Relaxed structures from a DFT study of SiH3SiH adsorbed on Si-terminated TiSi(210) (axes b < c < a)

They can include metastable forms and reference structures, such as a clean host or a free molecule. Learned potentials proposed many of the starting structures, and made any amorphous part.

A slab (H4Si34Ti32), relaxed in rev-vdW-DF2 with the first 36 atoms held:
70
Lattice="10.9641 0 0 -4.5495 8.8918 0 0 0 25" pbc="T T F"
Si -0.157 1.901 6
Si 4.657 3.206 6
Si -2.432 6.347 6
Si 2.382 7.652 6
Ti 2.087 3.151 6.142
Ti 6.984 4.295 6.142
Ti -0.188 7.597 6.142
Ti 4.709 8.741 6.142
Ti 1.447 0.019 6.636
Ti 6.344 1.162 6.636
Ti -0.828 4.465 6.636
Ti 4.069 5.608 6.636
Si 3.774 1.107 6.778
Si 8.588 2.413 6.778
Si 1.499 5.553 6.778
Si 6.313 6.859 6.778
Si 8.401 0.67 8.426
Si 2.251 1.975 8.426
Si 6.126 5.116 8.426
Si -0.024 6.421 8.426
Ti -0.319 1.92 8.568
Ti 4.578 3.064 8.568
Ti -2.594 6.366 8.568
Ti 2.303 7.51 8.568
Ti 7.73 3.234 9.062
Ti 1.663 4.377 9.062
Ti 5.455 7.68 9.062
Ti -0.612 8.823 9.062
Si 6.182 1.181 9.204
Si -0.907 4.322 9.204
Si 3.907 5.627 9.204
Si -3.182 8.768 9.204
Si -0.155 0.744 10.852
Si 3.72 3.885 10.852
Si -2.43 5.19 10.852
Si 1.445 8.331 10.852
Ti 8.225 0.682 11.031
Ti 2.169 1.826 11.046
Ti 5.959 5.138 11.033
Ti -0.098 6.272 11.033
Ti 5.324 2.002 11.517
Ti -0.738 3.149 11.503
Ti 3.05 6.444 11.488
Ti -3.029 7.593 11.498
Si 7.637 3.119 11.645
Si 1.516 4.352 11.635
Si 5.348 7.579 11.619
Si -0.758 8.798 11.623
Ti 3.588 3.928 13.342
Ti -0.199 0.636 13.355
Ti -2.484 5.087 13.357
Ti 1.297 8.31 13.414
Si 1.303 2.747 13.524
Si 6.191 3.949 13.494
Si -0.999 7.167 13.453
Si 3.93 8.36 13.499
Ti 2.891 0.822 13.765
Ti 7.858 1.91 13.848
Ti 0.689 5.33 13.835
Ti 5.614 6.358 13.768
Si 5.143 1.913 14.142
Si 3.052 6.25 14.123
Si -0.929 3.191 14.196
Si -3.2 7.629 14.198
Si 6.557 0.703 15.617
H 0.509 5.605 15.687
Si 0.92 7.178 15.813
H -0.3 7.599 16.588
H 2 6.978 16.847
H 5.997 0.789 17.016

A slab (H4Si34Ti32), relaxed in rev-vdW-DF2 with the first 36 atoms held:
70
Lattice="10.9641 0 0 -4.5495 8.8918 0 0 0 25" pbc="T T F"
Si -0.157 1.901 6
Si 4.657 3.206 6
Si -2.432 6.347 6
Si 2.382 7.652 6
Ti 2.087 3.151 6.142
Ti 6.984 4.295 6.142
Ti -0.188 7.597 6.142
Ti 4.709 8.741 6.142
Ti 1.447 0.019 6.636
Ti 6.344 1.162 6.636
Ti -0.828 4.465 6.636
Ti 4.069 5.608 6.636
Si 3.774 1.107 6.778
Si 8.588 2.413 6.778
Si 1.499 5.553 6.778
Si 6.313 6.859 6.778
Si 8.401 0.67 8.426
Si 2.251 1.975 8.426
Si 6.126 5.116 8.426
Si -0.024 6.421 8.426
Ti -0.319 1.92 8.568
Ti 4.578 3.064 8.568
Ti -2.594 6.366 8.568
Ti 2.303 7.51 8.568
Ti 7.73 3.234 9.062
Ti 1.663 4.377 9.062
Ti 5.455 7.68 9.062
Ti -0.612 8.823 9.062
Si 6.182 1.181 9.204
Si -0.907 4.322 9.204
Si 3.907 5.627 9.204
Si -3.182 8.768 9.204
Si -0.155 0.744 10.852
Si 3.72 3.885 10.852
Si -2.43 5.19 10.852
Si 1.445 8.331 10.852
Ti 8.234 0.696 11.031
Ti 2.164 1.82 11.036
Ti 5.959 5.135 11.046
Ti -0.101 6.273 11.037
Ti 5.329 1.999 11.508
Ti -0.748 3.147 11.49
Ti 3.045 6.438 11.501
Ti -3.014 7.593 11.509
Si 7.625 3.13 11.643
Si 1.52 4.347 11.62
Si 5.354 7.575 11.621
Si -0.754 8.806 11.646
Ti -2.47 5.067 13.343
Ti -0.23 0.647 13.387
Ti 3.608 3.917 13.356
Ti 1.339 8.351 13.357
Si 1.322 2.74 13.493
Si 6.2 3.9 13.531
Si -0.929 7.162 13.5
Si 3.901 8.336 13.456
Ti 0.689 5.283 13.768
Ti 5.57 6.318 13.766
Ti 2.923 0.824 13.855
Ti 7.95 1.885 13.85
Si -0.898 3.277 14.129
Si 5.254 1.823 14.178
Si 2.978 6.283 14.197
Si -3.2 7.527 14.159
H 2.336 1.252 15.63
H 8.033 1.59 15.683
Si 1.07 0.27 15.796
Si 9.588 1.046 15.882
H 4.638 8.7 16.636
H -1.005 2.093 16.891

A slab (H4Si34Ti32), relaxed in rev-vdW-DF2 with the first 36 atoms held:
70
Lattice="10.9641 0 0 -4.5495 8.8918 0 0 0 25" pbc="T T F"
Si -0.157 1.901 6
Si 4.657 3.206 6
Si -2.432 6.347 6
Si 2.382 7.652 6
Ti 2.087 3.151 6.142
Ti 6.984 4.295 6.142
Ti -0.188 7.597 6.142
Ti 4.709 8.741 6.142
Ti 1.447 0.019 6.636
Ti 6.344 1.162 6.636
Ti -0.828 4.465 6.636
Ti 4.069 5.608 6.636
Si 3.774 1.107 6.778
Si 8.588 2.413 6.778
Si 1.499 5.553 6.778
Si 6.313 6.859 6.778
Si 8.401 0.67 8.426
Si 2.251 1.975 8.426
Si 6.126 5.116 8.426
Si -0.024 6.421 8.426
Ti -0.319 1.92 8.568
Ti 4.578 3.064 8.568
Ti -2.594 6.366 8.568
Ti 2.303 7.51 8.568
Ti 7.73 3.234 9.062
Ti 1.663 4.377 9.062
Ti 5.455 7.68 9.062
Ti -0.612 8.823 9.062
Si 6.182 1.181 9.204
Si -0.907 4.322 9.204
Si 3.907 5.627 9.204
Si -3.182 8.768 9.204
Si -0.155 0.744 10.852
Si 3.72 3.885 10.852
Si -2.43 5.19 10.852
Si 1.445 8.331 10.852
Ti 8.229 0.685 11.049
Ti 2.171 1.829 11.03
Ti 5.962 5.161 11.033
Ti -0.112 6.274 11.041
Ti 5.325 1.991 11.492
Ti -0.739 3.138 11.498
Ti 3.044 6.454 11.51
Ti -3.024 7.594 11.499
Si 7.65 3.113 11.63
Si 1.514 4.36 11.616
Si -0.762 8.797 11.62
Si 5.349 7.584 11.678
Ti -0.217 0.657 13.349
Si 6.101 3.917 13.302
Ti 3.56 3.954 13.359
Ti -2.471 5.077 13.379
Ti 1.305 8.387 13.353
Si 1.314 2.736 13.504
Si -0.973 7.194 13.53
Si 3.899 8.415 13.561
Ti 2.924 0.835 13.759
Ti 0.663 5.28 13.768
Ti 7.823 1.972 13.91
Ti 5.591 6.332 13.884
Si 5.184 1.863 14.166
Si -0.895 3.171 14.159
Si 2.943 6.328 14.193
Si -3.222 7.698 14.152
H -2.454 5.032 15.312
Si 6.963 4.661 15.445
H 7.889 1.349 15.75
Si 7.357 2.599 16.559
H 6.187 2.078 17.321
H 8.488 2.854 17.508

A slab (H4Si34Ti32), relaxed in rev-vdW-DF2 with the first 36 atoms held:
70
Lattice="10.9641 0 0 -4.5495 8.8918 0 0 0 25" pbc="T T F"
Si -0.157 1.901 6
Si 4.657 3.206 6
Si -2.432 6.347 6
Si 2.382 7.652 6
Ti 2.087 3.151 6.142
Ti 6.984 4.295 6.142
Ti -0.188 7.597 6.142
Ti 4.709 8.741 6.142
Ti 1.447 0.019 6.636
Ti 6.344 1.162 6.636
Ti -0.828 4.465 6.636
Ti 4.069 5.608 6.636
Si 3.774 1.107 6.778
Si 8.588 2.413 6.778
Si 1.499 5.553 6.778
Si 6.313 6.859 6.778
Si 8.401 0.67 8.426
Si 2.251 1.975 8.426
Si 6.126 5.116 8.426
Si -0.024 6.421 8.426
Ti -0.319 1.92 8.568
Ti 4.578 3.064 8.568
Ti -2.594 6.366 8.568
Ti 2.303 7.51 8.568
Ti 7.73 3.234 9.062
Ti 1.663 4.377 9.062
Ti 5.455 7.68 9.062
Ti -0.612 8.823 9.062
Si 6.182 1.181 9.204
Si -0.907 4.322 9.204
Si 3.907 5.627 9.204
Si -3.182 8.768 9.204
Si -0.155 0.744 10.852
Si 3.72 3.885 10.852
Si -2.43 5.19 10.852
Si 1.445 8.331 10.852
Ti 8.232 0.676 11.01
Ti 2.176 1.814 11.029
Ti 5.953 5.15 11.03
Ti -0.107 6.261 11.041
Ti 5.32 1.99 11.486
Ti -0.732 3.136 11.518
Ti 3.042 6.455 11.498
Ti -3.03 7.592 11.495
Si 7.649 3.107 11.6
Si 1.528 4.351 11.626
Si 5.333 7.591 11.635
Si -0.761 8.778 11.62
Si 6.148 3.911 13.32
Ti 1.296 8.361 13.349
Ti -0.226 0.648 13.35
Si 1.327 2.713 13.501
Ti 3.589 3.933 13.454
Ti -2.511 5.018 13.457
Si -0.989 7.159 13.523
Si 3.885 8.381 13.536
Ti 2.916 0.791 13.759
Ti 7.846 1.95 13.823
Ti 0.642 5.248 13.772
Ti 5.556 6.345 13.797
Si 5.202 1.819 14.129
Si -3.235 7.654 14.148
Si -0.883 3.139 14.187
Si 2.891 6.318 14.15
H 8.225 5.245 15.279
Si 5.143 4.391 15.581
H 7.679 2.216 15.664
Si 7.51 3.836 15.707
H 5.488 5.985 15.669
H 8.082 3.915 17.096

A slab (H4Si34Ti32), relaxed in rev-vdW-DF2 with the first 36 atoms held:
70
Lattice="10.9641 0 0 -4.5495 8.8918 0 0 0 25" pbc="T T F"
Si -0.157 1.901 6
Si 4.657 3.206 6
Si -2.432 6.347 6
Si 2.382 7.652 6
Ti 2.087 3.151 6.142
Ti 6.984 4.295 6.142
Ti -0.188 7.597 6.142
Ti 4.709 8.741 6.142
Ti 1.447 0.019 6.636
Ti 6.344 1.162 6.636
Ti -0.828 4.465 6.636
Ti 4.069 5.608 6.636
Si 3.774 1.107 6.778
Si 8.588 2.413 6.778
Si 1.499 5.553 6.778
Si 6.313 6.859 6.778
Si 8.401 0.67 8.426
Si 2.251 1.975 8.426
Si 6.126 5.116 8.426
Si -0.024 6.421 8.426
Ti -0.319 1.92 8.568
Ti 4.578 3.064 8.568
Ti -2.594 6.366 8.568
Ti 2.303 7.51 8.568
Ti 7.73 3.234 9.062
Ti 1.663 4.377 9.062
Ti 5.455 7.68 9.062
Ti -0.612 8.823 9.062
Si 6.182 1.181 9.204
Si -0.907 4.322 9.204
Si 3.907 5.627 9.204
Si -3.182 8.768 9.204
Si -0.155 0.744 10.852
Si 3.72 3.885 10.852
Si -2.43 5.19 10.852
Si 1.445 8.331 10.852
Ti 8.236 0.727 11.007
Ti 2.167 1.819 11.043
Ti 5.961 5.124 11.011
Ti -0.103 6.265 11.037
Ti 5.314 1.996 11.509
Ti -0.763 3.14 11.514
Ti 3.055 6.433 11.533
Ti -3.011 7.575 11.492
Si 7.601 3.143 11.631
Si 1.512 4.34 11.633
Si 5.37 7.56 11.602
Si -0.761 8.794 11.619
Ti -2.51 5.087 13.339
Si 3.808 8.351 13.265
Ti 3.584 3.912 13.361
Ti 1.275 8.374 13.358
Ti -0.279 0.583 13.497
Si 1.291 2.723 13.497
Si 6.167 3.913 13.521
Si -0.961 7.161 13.502
Ti 2.938 0.809 13.778
Ti 7.863 1.889 13.795
Ti 0.646 5.258 13.786
Ti 5.594 6.346 13.771
Si -3.175 7.588 14.144
Si 5.218 1.84 14.198
Si -0.948 3.276 14.164
Si 2.914 6.285 14.253
H 0.079 0.742 15.308
Si 4.403 7.715 15.597
Si 9.471 1.204 15.699
H 7.905 1.707 15.676
H 5.683 6.74 15.661
H 9.823 1.705 17.057
